Relaxed structures from a DFT study of Al-Lu divacancy in Al3Lu (Pm-3m)

They can include metastable forms and reference structures, such as a clean host or a free molecule. Learned potentials proposed many of the starting structures, and made any amorphous part.

A periodic cell (Al80Lu26), relaxed in r2SCAN:
106
Lattice="12.4798 0 0 0 12.4798 0 0 0 12.4798" pbc="T T T"
Lu 8.327 0 0
Lu 12.472 0.009 0.008
Al 2.152 2.004 0.017
Al 6.168 2.008 0.001
Al 10.403 2.083 0.025
Lu 0.005 4.149 0.007
Lu 4.162 4.171 0.002
Lu 8.312 4.156 0.001
Al 2.075 6.234 0.004
Al 6.242 6.236 0.003
Al 10.404 6.234 0
Lu 0.005 8.323 0.008
Lu 8.317 8.322 0
Al 10.404 10.404 0
Al 2.15 10.473 -0.001
Al 6.17 10.472 0.003
Al 2.151 0.017 2.004
Al 6.168 0.001 2.008
Al 4.184 2.013 2.013
Al 4.15 10.477 2.006
Al 10.403 0.026 2.082
Al 8.277 2.067 2.067
Al 2.082 4.123 2.076
Al 6.228 4.146 2.07
Al 10.407 4.131 2.077
Al 0.003 6.211 2.078
Al 4.146 6.235 2.083
Al 8.331 6.234 2.077
Al 2.095 8.331 2.068
Al 6.23 8.33 2.068
Al 10.399 8.324 2.077
Al 0.01 10.441 2.071
Al 8.326 10.416 2.069
Lu 0.005 0.007 4.149
Al 2.082 2.076 4.124
Al 6.228 2.07 4.146
Al 10.406 2.078 4.132
Lu 8.311 4.15 4.149
Lu 0.009 8.329 4.144
Al 2.088 10.416 4.148
Al 6.23 10.414 4.145
Lu 4.162 0.002 4.171
Lu 8.313 0.001 4.156
Lu 0.005 4.154 4.153
Lu 4.163 4.156 4.156
Al 2.08 6.235 4.156
Al 6.238 6.236 4.153
Al 10.401 6.237 4.155
Lu 4.162 8.323 4.157
Lu 8.311 8.329 4.15
Al 10.404 10.409 4.155
Al 2.075 0.004 6.234
Al 6.242 0.003 6.236
Al 10.404 -0.001 6.234
Al 0.004 2.079 6.211
Al 4.146 2.083 6.235
Al 8.331 2.077 6.234
Al 2.08 4.156 6.235
Al 6.238 4.153 6.235
Al 10.401 4.156 6.237
Al 0.008 6.24 6.24
Al 4.156 6.239 6.239
Al 8.32 6.237 6.237
Al 2.082 8.322 6.237
Al 6.239 8.323 6.239
Al 10.402 8.324 6.238
Al 0.002 10.405 6.237
Al 4.159 10.4 6.237
Al 8.322 10.404 6.238
Lu 0.005 0.008 8.323
Lu 4.162 -0.001 8.307
Lu 8.318 0 8.322
Al 2.095 2.069 8.331
Al 6.23 2.068 8.33
Al 10.399 2.077 8.324
Lu 0.009 4.144 8.328
Lu 4.162 4.157 8.322
Lu 8.311 4.151 8.329
Al 2.082 6.238 8.322
Al 6.238 6.239 8.323
Al 10.402 6.238 8.324
Lu 0.01 8.327 8.327
Lu 4.159 8.322 8.322
Lu 8.315 8.328 8.328
Al 2.09 10.412 8.329
Al 6.23 10.41 8.331
Al 10.403 10.404 8.324
Al 10.404 0 10.404
Al 0.01 2.071 10.441
Al 8.325 2.069 10.416
Al 2.088 4.148 10.416
Al 6.229 4.145 10.414
Al 10.404 4.156 10.409
Al 0.002 6.238 10.405
Al 4.159 6.237 10.399
Al 8.321 6.238 10.404
Al 2.09 8.329 10.412
Al 6.23 8.331 10.41
Al 10.403 8.324 10.404
Al 0.009 10.411 10.411
Al 8.316 10.412 10.412
Al 6.171 0.002 10.472
Al 4.15 2.006 10.477
Al 4.159 10.469 10.469
Al 2.15 12.478 10.473
Lu 4.162 8.306 12.478

A periodic cell (Al80Lu26), relaxed in r2SCAN:
106
Lattice="12.4798 0 0 0 12.4798 0 0 0 12.4798" pbc="T T T"
Lu 4.167 0.006 0.006
Lu 8.314 0.006 0.006
Al 1.999 2.015 0.015
Al 10.482 2.014 0.015
Al 6.241 2.082 0.004
Lu 4.159 4.157 -0.001
Lu 8.322 4.156 -0.001
Al 2.082 6.237 0.003
Al 10.399 6.237 0.003
Lu 0.001 8.31 0.008
Al 6.24 10.405 0.007
Al 1.998 0.017 2.014
Al 10.482 0.016 2.014
Al 0.001 10.52 1.998
Al 6.24 0.004 2.082
Al 4.168 2.074 2.074
Al 8.313 2.074 2.074
Al 2.062 4.119 2.066
Al 10.419 4.117 2.066
Al 6.241 4.157 2.078
Al 0.001 6.217 2.082
Al 4.146 6.234 2.075
Al 8.335 6.234 2.076
Al 2.074 8.333 2.068
Al 6.24 8.32 2.078
Al 10.407 8.333 2.068
Al 4.129 10.418 2.07
Al 8.351 10.418 2.07
Al 2.062 2.066 4.118
Al 10.419 2.066 4.118
Lu 0.001 8.326 4.148
Lu 4.159 -0.001 4.156
Lu 8.322 -0.001 4.156
Al 6.241 2.078 4.157
Lu 0.001 4.157 4.156
Lu 4.154 4.152 4.151
Lu 8.327 4.152 4.151
Al 2.074 6.236 4.158
Al 6.24 6.236 4.151
Al 10.407 6.235 4.158
Lu 4.153 8.325 4.151
Lu 8.328 8.325 4.151
Al 2.072 10.411 4.15
Al 6.24 10.405 4.15
Al 10.409 10.411 4.15
Lu 0.001 12.474 4.181
Al 2.082 0.004 6.237
Al 10.399 0.004 6.237
Al 0.001 2.083 6.216
Al 4.146 2.076 6.234
Al 8.335 2.076 6.234
Al 2.075 4.158 6.235
Al 6.24 4.151 6.235
Al 10.406 4.158 6.235
Al 0.001 6.244 6.244
Al 4.152 6.238 6.238
Al 8.329 6.238 6.238
Al 2.076 8.32 6.238
Al 6.24 8.324 6.239
Al 10.405 8.32 6.238
Al 0.001 10.398 6.245
Al 4.154 10.403 6.238
Al 8.327 10.403 6.238
Al 6.24 12.478 6.235
Lu 0.001 0.008 8.309
Lu 4.162 -0.001 8.322
Al 2.074 2.069 8.333
Al 6.241 2.078 8.319
Al 10.407 2.069 8.333
Lu 0.001 4.148 8.326
Lu 4.154 4.151 8.324
Lu 8.328 4.151 8.324
Al 2.076 6.238 8.32
Al 6.24 6.239 8.324
Al 10.405 6.238 8.32
Lu 0.001 8.325 8.325
Lu 4.149 8.329 8.329
Lu 8.332 8.329 8.329
Al 2.07 10.415 8.332
Al 6.24 10.401 8.325
Al 10.411 10.415 8.331
Lu 8.319 12.478 8.322
Al 6.24 0.008 10.405
Al 4.13 2.071 10.417
Al 8.352 2.071 10.417
Al 2.073 4.151 10.41
Al 6.241 4.151 10.405
Al 10.409 4.151 10.41
Al 0.001 6.245 10.398
Al 4.154 6.238 10.403
Al 8.328 6.238 10.403
Al 2.07 8.332 10.414
Al 6.24 8.326 10.401
Al 10.411 8.332 10.414
Al 4.151 10.414 10.413
Al 8.33 10.413 10.413
Al 0 1.998 10.519
Al 0.001 10.481 10.481
Al 2.017 12.477 10.467
Al 10.464 12.476 10.467
Lu 0.001 4.181 12.474
Al 6.241 6.236 12.477
Lu 4.162 8.322 12.478
Lu 8.32 8.322 12.478
Al 2.017 10.467 12.477
Al 10.464 10.467 12.477

A periodic cell (Al80Lu26), relaxed in r2SCAN:
106
Lattice="12.4798 0 0 0 12.4798 0 0 0 12.4798" pbc="T T T"
Lu 4.166 4.165 0.001
Lu 8.313 4.165 0.001
Al 2.08 6.244 0.013
Al 10.399 6.243 0.013
Lu 0 8.339 0.016
Lu 4.154 8.319 0.002
Lu 8.325 8.319 0.002
Al 6.24 10.379 -0.001
Al 6.24 0 2.08
Lu 0.001 1.673 2.08
Al 4.148 2.069 2.08
Al 8.332 2.069 2.08
Al 2.054 4.1 2.08
Al 10.425 4.099 2.08
Al 6.24 4.166 2.08
Al 4.151 6.242 2.08
Al 8.328 6.242 2.08
Al 0 6.251 2.08
Al 6.24 8.293 2.08
Al 2.069 8.381 2.08
Al 10.411 8.381 2.08
Al 4.177 10.407 2.08
Al 8.302 10.407 2.08
Al 0 10.691 2.079
Al 2.202 12.369 2.079
Al 10.278 12.37 2.079
Al 2.08 6.244 4.147
Al 10.399 6.244 4.147
Lu 0 8.339 4.143
Al 2.085 2.026 4.192
Al 10.395 2.026 4.191
Al 6.24 2.094 4.162
Lu 0 4.178 4.178
Lu 4.167 4.165 4.159
Lu 8.313 4.165 4.159
Al 6.24 6.24 4.17
Lu 4.154 8.319 4.157
Lu 8.325 8.319 4.157
Al 6.24 10.379 4.16
Al 2.022 10.48 4.168
Al 10.458 10.48 4.168
Lu 4.217 12.469 4.184
Lu 8.262 12.469 4.184
Al 0 1.981 6.116
Al 4.15 2.074 6.235
Al 8.329 2.074 6.235
Al 2.078 4.149 6.233
Al 10.402 4.149 6.233
Al 6.24 4.158 6.244
Al 4.146 6.24 6.242
Al 8.333 6.24 6.242
Al 0 6.252 6.243
Al 2.065 8.333 6.224
Al 6.24 8.317 6.246
Al 10.415 8.333 6.224
Al 4.146 10.4 6.238
Al 8.333 10.4 6.238
Al 0 10.495 6.158
Al 2.034 12.475 6.18
Al 10.445 12.475 6.179
Al 6.24 12.47 6.26
Lu 0 0.012 8.32
Al 2.072 2.055 8.319
Al 6.24 2.08 8.32
Al 10.408 2.055 8.319
Lu 0 4.13 8.32
Lu 4.144 4.147 8.32
Lu 8.335 4.147 8.32
Al 2.065 6.236 8.32
Al 6.24 6.24 8.32
Al 10.414 6.236 8.32
Lu 0 8.337 8.32
Lu 4.131 8.329 8.32
Lu 8.348 8.329 8.32
Al 2.061 10.428 8.32
Al 6.24 10.39 8.319
Al 10.418 10.428 8.32
Lu 4.161 12.475 8.32
Lu 8.319 12.475 8.32
Al 4.15 2.074 10.404
Al 8.33 2.074 10.404
Al 2.078 4.149 10.406
Al 10.402 4.149 10.407
Al 6.24 4.158 10.395
Al 4.146 6.24 10.397
Al 8.333 6.24 10.397
Al 0 6.251 10.396
Al 2.065 8.333 10.415
Al 6.24 8.317 10.393
Al 10.415 8.333 10.415
Al 4.146 10.4 10.401
Al 8.333 10.4 10.401
Al 6.24 12.47 10.379
Al 0 1.98 10.524
Al 0 10.495 10.482
Al 2.034 12.475 10.46
Al 10.445 12.475 10.46
Al 2.085 2.026 12.448
Al 10.395 2.025 12.449
Al 6.24 2.094 12.477
Lu 0 4.178 12.461
Al 6.24 6.24 12.469
Al 2.022 10.48 12.471
Al 10.457 10.48 12.471
Lu 4.218 12.469 12.455
Lu 8.262 12.469 12.455

A periodic cell (Al80Lu26), relaxed in r2SCAN:
106
Lattice="12.4798 0 0 0 12.4798 0 0 0 12.4798" pbc="T T T"
Lu 4.213 0.001 0.008
Lu 8.267 0.001 0.008
Al 2.04 2.013 0.036
Al 10.44 2.013 0.036
Al 6.24 2.094 0.014
Lu 0 4.171 0.027
Lu 4.157 4.157 0.012
Lu 8.324 4.157 0.013
Al 2.077 6.24 0.018
Al 6.24 6.24 0.009
Al 10.403 6.24 0.018
Lu 0 8.31 0.027
Lu 4.157 8.324 0.012
Lu 8.324 8.324 0.012
Al 6.24 10.386 0.014
Al 2.041 10.469 0.036
Al 10.44 10.469 0.036
Al 0 0.001 0.478
Al 2.132 0.001 2.067
Al 6.24 0.001 2.105
Al 10.348 0 2.067
Al 4.173 2.073 2.087
Al 8.308 2.073 2.087
Al 2.068 4.118 2.089
Al 10.412 4.118 2.089
Al 6.24 4.171 2.09
Al 0 6.24 2.095
Al 4.137 6.24 2.09
Al 8.344 6.24 2.09
Al 6.24 8.31 2.09
Al 2.068 8.363 2.089
Al 10.412 8.363 2.089
Al 4.173 10.408 2.087
Al 8.308 10.408 2.087
Lu 0 0.001 4.071
Al 2.079 2.08 4.143
Al 10.401 2.08 4.143
Al 2.079 10.401 4.143
Al 10.401 10.401 4.143
Lu 4.17 0.001 4.174
Lu 8.311 0.001 4.174
Al 6.24 2.082 4.172
Lu 0 4.157 4.163
Lu 4.16 4.16 4.167
Lu 8.32 4.16 4.167
Al 2.074 6.24 4.175
Al 6.24 6.24 4.166
Al 10.407 6.24 4.175
Lu 0 8.324 4.163
Lu 4.16 8.321 4.167
Lu 8.32 8.321 4.167
Al 6.24 10.399 4.173
Al 2.07 0.001 6.226
Al 10.41 0.001 6.226
Al 0 2.072 6.211
Al 4.141 2.081 6.247
Al 8.339 2.081 6.247
Al 2.073 4.162 6.249
Al 10.408 4.162 6.249
Al 2.072 8.319 6.249
Al 10.408 8.319 6.249
Al 0 10.409 6.211
Al 4.141 10.4 6.247
Al 8.339 10.4 6.247
Al 6.24 0.001 6.25
Al 6.24 4.15 6.256
Al 0 6.24 6.257
Al 4.145 6.24 6.257
Al 8.335 6.24 6.257
Al 6.24 8.331 6.256
Lu 0 0.001 8.308
Lu 4.158 0.001 8.33
Lu 8.322 0.001 8.33
Al 2.071 2.063 8.342
Al 6.24 2.081 8.333
Al 10.409 2.062 8.342
Lu 0 4.14 8.342
Lu 4.144 4.149 8.343
Lu 8.336 4.149 8.343
Al 2.067 6.24 8.334
Al 6.24 6.24 8.345
Al 10.414 6.24 8.334
Lu 0 8.341 8.342
Lu 4.144 8.332 8.343
Lu 8.336 8.332 8.343
Al 2.071 10.418 8.342
Al 6.24 10.4 8.333
Al 10.409 10.418 8.342
Al 6.24 0.001 10.4
Al 4.133 2.069 10.425
Al 8.347 2.069 10.425
Al 2.066 4.143 10.431
Al 10.414 4.143 10.431
Al 6.24 4.152 10.417
Al 0 6.241 10.413
Al 4.148 6.24 10.417
Al 8.333 6.24 10.417
Al 2.066 8.338 10.431
Al 6.24 8.329 10.417
Al 10.414 8.338 10.431
Al 4.133 10.412 10.425
Al 8.347 10.412 10.425
Al 2.026 0.001 10.49
Al 10.455 0.001 10.49
Al 0 1.945 10.57
Al 0 10.536 10.57

A periodic cell (Al80Lu26), relaxed in r2SCAN:
106
Lattice="12.4798 0 0 0 12.4798 0 0 0 12.4798" pbc="T T T"
Lu 4.186 0.001 0.002
Lu 8.295 0.001 0.002
Al 6.241 2.085 0.003
Al 2.097 6.249 0
Al 10.385 6.248 0.001
Lu 0.001 8.306 0.019
Lu 4.158 8.321 0.004
Lu 8.323 8.321 0.004
Al 6.241 10.395 0.004
Al 0.001 10.513 1.992
Al 6.241 0.002 2.086
Lu 0.002 2.078 2.079
Al 4.119 2.079 2.08
Al 8.362 2.079 2.08
Al 2.073 4.207 2.105
Al 6.241 4.157 2.075
Al 10.409 4.206 2.105
Al 4.151 6.233 2.084
Al 8.33 6.233 2.084
Al 2.076 8.319 2.08
Al 6.241 8.32 2.08
Al 10.406 8.319 2.08
Al 4.152 10.405 2.076
Al 8.33 10.406 2.076
Al 2.073 12.432 2.056
Al 10.409 12.433 2.056
Al 0.001 6.127 2.168
Lu 0.001 8.334 4.141
Al 2.073 2.104 4.207
Al 6.241 2.074 4.158
Al 10.409 2.105 4.207
Lu 4.186 4.158 4.159
Lu 8.295 4.158 4.159
Al 2.023 6.174 4.164
Al 6.241 6.244 4.156
Al 10.458 6.174 4.164
Lu 4.158 8.318 4.157
Lu 8.324 8.318 4.157
Al 2.097 10.39 4.16
Al 6.241 10.391 4.166
Al 10.385 10.39 4.16
Lu 0.001 12.408 4.232
Lu 4.181 12.466 4.174
Lu 8.3 12.466 4.174
Al 0.001 2.167 6.128
Al 2.097 -0.001 6.25
Al 10.385 0 6.249
Al 4.151 2.083 6.234
Al 8.33 2.084 6.234
Al 2.023 4.163 6.175
Al 6.241 4.155 6.245
Al 10.458 4.163 6.175
Al 0.001 6.167 6.167
Al 4.146 6.229 6.23
Al 8.336 6.229 6.23
Al 2.066 8.3 6.225
Al 6.241 8.321 6.245
Al 10.415 8.3 6.225
Al 4.154 10.393 6.246
Al 8.328 10.393 6.246
Al 6.241 12.473 6.248
Al 0.001 10.374 6.266
Lu 0.001 0.018 8.306
Lu 4.158 0.003 8.322
Lu 8.323 0.003 8.321
Al 2.076 2.079 8.32
Al 6.241 2.08 8.32
Al 10.406 2.08 8.32
Lu 0.001 4.141 8.334
Lu 4.158 4.156 8.319
Lu 8.323 4.156 8.319
Al 2.067 6.224 8.301
Al 6.241 6.244 8.322
Al 10.415 6.224 8.301
Lu 0.001 8.319 8.32
Lu 4.134 8.319 8.32
Lu 8.348 8.319 8.32
Al 2.066 10.415 8.34
Al 6.241 10.394 8.319
Al 10.415 10.415 8.34
Al 6.241 0.004 10.396
Al 4.152 2.075 10.406
Al 8.33 2.075 10.407
Al 2.097 4.159 10.391
Al 6.241 4.166 10.392
Al 10.385 4.159 10.391
Al 4.154 6.246 10.394
Al 8.328 6.246 10.394
Al 0.001 6.265 10.375
Al 2.067 8.339 10.415
Al 6.241 8.318 10.395
Al 10.415 8.339 10.415
Al 4.146 10.409 10.41
Al 8.336 10.409 10.41
Al 0.001 1.992 10.514
Al 0.001 10.472 10.473
Al 2.024 12.475 10.465
Al 10.458 12.476 10.465
Al 2.074 2.055 12.432
Al 10.409 2.055 12.433
Lu 0.001 4.231 12.408
Lu 4.181 4.173 12.467
Lu 8.3 4.173 12.467
Al 6.241 6.248 12.474
Al 2.024 10.464 12.476
Al 10.458 10.464 12.476
